Relaxed surfaces of ZrMn2Fe6 (I41/amd)

Miller indices refer to the conventional cell with roughly a = 4.9 Å, c = 20.6 Å. A slab's termination, or an adsorbate's site, needn't be the most stable one. Unless it was free, the lattice is the bulk crystal's, which may come from another functional.

A (211) slab (60 Fe, 20 Mn and 10 Zr atoms, net moment 219.8 μB), relaxed in r2SCAN with the first 35 atoms held:
90
Lattice="10.8493 0 0 -3.2833 10.3903 0 0 0 25.5652" pbc="T T F"
Fe 4.877 0.97 10.751
Mn 4.811 3.806 10.835
Fe 3.236 6.165 10.751
Fe 8.66 6.165 10.751
Fe 2.723 2.022 11.106
Mn 0.481 0.152 11.376
Fe 0.513 3.009 11.453
Fe -1.138 8.221 11.489
Fe 4.286 8.23 11.462
Zr 0.523 5.879 11.564
Fe 9.208 4.052 11.834
Zr 7.043 2.225 12.105
Fe 7.053 5.095 12.216
Fe -0.004 10.265 12.207
Fe 5.421 10.274 12.18
Mn 7.085 7.953 12.292
Fe 4.843 6.082 12.563
Mn 2.754 4.299 12.834
Fe 4.33 1.94 12.918
Fe 9.755 1.94 12.918
Fe 2.689 7.135 12.918
Mn 2.623 9.971 13.002
Fe 0.534 8.187 13.273
Mn -1.708 6.317 13.544
Fe 5.381 4.005 13.629
Fe -1.676 9.174 13.62
Zr 1.618 1.654 13.731
Fe -0.044 3.995 13.656
Fe 7.019 10.217 14.002
Fe 6.515 6.049 14.347
Zr 4.854 8.39 14.273
Fe 8.148 0.87 14.384
Fe 1.091 6.039 14.375
Mn 8.179 3.727 14.46
Fe 5.937 1.857 14.731
Fe -0.554 2.131 7.595
Zr 8.131 0.292 7.844
Fe 8.216 3.114 7.909
Fe 6.389 8.219 7.917
Fe 1.145 8.335 7.938
Mn 8.209 5.967 8.182
Fe 5.946 4.172 8.252
Fe 10.785 0.019 8.59
Fe 3.804 5.193 8.622
Fe 2.124 10.352 8.617
Mn 3.839 2.415 8.697
Mn 3.673 8.071 8.846
Fe 1.604 6.249 8.942
Fe 1.034 2.027 9.346
Fe 6.503 2.063 9.281
Mn -0.583 4.291 9.302
Fe -0.523 7.257 9.334
Zr -0.581 10.068 9.395
Fe 8.103 8.268 9.641
Fe 2.187 4.092 10.028
Fe 7.612 4.087 9.983
Zr 5.937 6.437 9.979
Fe 5.937 9.31 10.012
Mn 9.253 1.76 10.136
Fe 3.76 10.32 10.386
Mn 1.626 8.528 10.688
Mn 3.817 0.06 14.986
Fe 3.791 2.909 15.101
Fe 2.142 8.108 15.108
Fe 7.558 8.09 15.076
Mn 3.761 5.746 15.151
Fe 1.632 3.965 15.428
Mn -0.596 2.146 15.67
Fe -0.555 4.95 15.822
Fe 3.169 10.178 15.8
Zr -0.572 7.832 15.869
Fe -2.262 10.188 15.851
Fe 8.126 5.984 16.219
Zr 5.972 4.189 16.445
Fe 7.632 1.822 16.534
Fe 5.903 7.031 16.512
Mn 5.913 9.893 16.463
Fe 2.133 1.832 16.565
Fe 3.758 8.034 16.903
Mn 1.721 6.214 16.992
Mn 4.796 1.473 17.132
Fe 3.263 3.939 17.217
Fe 1.539 9.085 17.235
Fe 8.747 3.84 17.263
Fe -0.672 10.144 17.634
Mn 8.015 8.32 17.655
Fe 0.268 0.801 17.792
Zr 0.627 3.659 17.935
Fe 4.258 5.942 17.904
Fe -0.976 6.036 17.915
